Relaxed structures from a DFT study of the aqueous cleavage of the Si-O bond of Si(OSi(OH)3)2(OH)-OSi(OH)3 (a cluster model of SiO2) by acid hydrolysis with H3O⁺; 3 further explicit waters

They can include metastable forms and fragments. Learned potentials proposed many of the starting structures.

The reactants' complex (19 H, 17 O and 4 Si atoms, charge +1, singlet), relaxed in B3LYP-D4 in a continuum of water:
40
pbc="F F F"
O 3.258 1.24 -1.167
Si 2.343 -0.071 -1.432
O 3.067 -1.054 -2.513
O 0.93 0.405 -2.106
O 2.088 -0.855 -0.028
Si 1.184 -1.502 1.145
O 2.073 -2.5 2.072
O -0.073 -2.271 0.479
Si -1.65 -2.529 0.184
O -1.894 -2.994 -1.351
O -2.088 -3.737 1.191
O -2.504 -1.151 0.441
O 0.652 -0.35 2.154
Si -0.158 1.007 2.481
O 0.309 1.456 3.973
O -1.746 0.611 2.373
O 0.128 2.174 1.37
O -0.694 2.137 -1.103
O -1.13 -0.997 -3.021
O -2.747 0.685 -1.533
O 2.662 2.872 0.944
H 3.066 1.829 -0.397
H 3.884 -1.513 -2.269
H 0.257 -0.229 -2.486
H 2.52 -3.258 1.666
H -1.63 -2.353 -2.058
H -3.007 -4.044 1.195
H -2.291 -0.571 1.211
H 0.034 2.312 4.333
H -2.437 1.255 2.591
H 1.068 2.496 1.254
H -0.462 2.176 -0.119
H -1.583 1.632 -1.22
H 0.005 1.526 -1.524
H -1.209 -1.092 -3.983
H -1.816 -0.345 -2.749
H -3.632 1.066 -1.641
H -2.8 0.018 -0.803
H 3.233 2.707 1.713
H 2.788 3.812 0.731

The products' complex (19 H, 17 O and 4 Si atoms, charge +1, singlet), relaxed in B3LYP-D4 in a continuum of water:
40
pbc="F F F"
O -1.343 1.653 0.425
Si -0.284 2.148 -0.719
O -1.206 3.018 -1.731
O 0.987 2.983 -0.11
O 0.418 0.871 -1.434
Si 0.588 -0.722 -1.663
O 2.169 -1.113 -1.818
O 0.057 -1.542 -0.376
Si -0.061 -1.744 1.241
O 1.224 -2.568 1.799
O -1.433 -2.554 1.596
O -0.23 -0.273 1.942
O 3.101 -0.842 0.759
Si 3.404 0.614 1.441
O 2.192 0.741 2.556
O 3.403 1.833 0.375
O 4.878 0.664 2.137
O -3.942 -1.432 1.197
O -3.55 0.468 -0.438
O -3.012 -0.368 -2.79
O -0.298 -1.072 -2.989
H -1.002 0.991 1.085
H -0.81 3.479 -2.486
H 0.845 3.812 0.374
H 2.686 -0.773 -2.566
H 2.084 -2.172 1.532
H -1.524 -3.479 1.316
H 0.604 0.152 2.275
H 2.232 1.441 3.225
H 2.549 2.283 0.167
H 5.158 -0.071 2.704
H -3.718 -0.333 0.199
H -3.079 -1.873 1.371
H 3.011 -0.937 -0.216
H -3.32 0.117 -1.381
H -2.743 0.957 -0.096
H -2.067 -0.602 -2.922
H -3.2 0.327 -3.44
H -0.246 -1.955 -3.389
H -4.523 -2.126 0.846

An intermediate (19 H, 17 O and 4 Si atoms, charge +1, singlet), relaxed in B3LYP-D4 in a continuum of water:
40
pbc="F F F"
O -3.445 -0.261 -2.821
Si -1.928 -0.49 -2.275
O -0.974 0.646 -2.962
O -1.516 -2.036 -2.624
O -1.794 -0.437 -0.668
Si -1.349 0.253 0.75
O -2.259 0.026 2.101
O -0.244 1.476 0.658
Si 1.101 1.907 -0.121
O 0.87 3.44 -0.624
O 1.378 0.97 -1.43
O 2.287 1.747 1.012
O -0.158 -0.974 1.158
Si 0.456 -2.279 0.388
O -0.634 -3.268 -0.301
O 1.255 -3.225 1.441
O 1.463 -1.623 -0.755
O 1.555 0.025 2.874
O 3.102 -2 3.163
O -1.849 3.192 -1.654
O -2.659 1.714 0.401
H -3.816 0.633 -2.857
H -0.075 0.778 -2.582
H -1.572 -2.383 -3.527
H -1.966 -0.717 2.649
H 1.534 3.897 -1.162
H 1.526 0.002 -1.255
H 3.222 1.888 0.795
H -1.018 -2.976 -1.158
H 1.939 -2.843 2.034
H 1.935 -2.215 -1.36
H -0.977 3.532 -1.37
H 1.978 0.709 2.269
H 2.241 -0.714 3.06
H 3.185 -2.37 4.058
H 4.011 -1.901 2.833
H 0.828 -0.403 2.307
H -1.631 2.536 -2.344
H -2.413 2.306 -0.376
H -3.583 1.443 0.275

An intermediate (19 H, 17 O and 4 Si atoms, charge +1, singlet), relaxed in B3LYP-D4 in a continuum of water:
40
pbc="F F F"
O -2.852 -0.738 -2.263
Si -1.279 -0.869 -1.9
O -0.473 0.312 -2.695
O -0.727 -2.373 -2.245
O -0.988 -0.755 -0.306
Si -0.717 0.18 1.001
O -1.466 -0.132 2.416
O 0.451 1.315 0.87
Si 1.744 1.754 -0.002
O 1.41 3.247 -0.573
O 1.962 0.766 -1.285
O 2.992 1.7 1.056
O 0.693 -1.13 1.507
Si 1.305 -2.461 0.709
O 0.173 -3.454 0.13
O 2.148 -3.357 1.771
O 2.239 -1.795 -0.468
O 2.377 -0.124 3.097
O -4.299 0.455 -0.247
O -1.311 2.912 -1.4
O -1.99 1.416 0.597
H -3.455 -0.305 -1.612
H 0.452 0.484 -2.412
H -0.87 -2.788 -3.109
H -1.111 -0.858 2.95
H 2.027 3.697 -1.171
H 2.173 -0.18 -1.08
H 3.901 1.871 0.768
H -0.22 -3.229 -0.744
H 2.869 -2.965 2.285
H 2.726 -2.373 -1.078
H -1.158 2.25 -2.102
H 2.003 0.301 3.886
H 2.737 0.605 2.544
H -4.766 -0.177 0.324
H -4.958 1.129 -0.482
H 1.332 -0.736 2.232
H -0.417 3.263 -1.204
H -1.741 2.062 -0.158
H -2.914 1.079 0.392
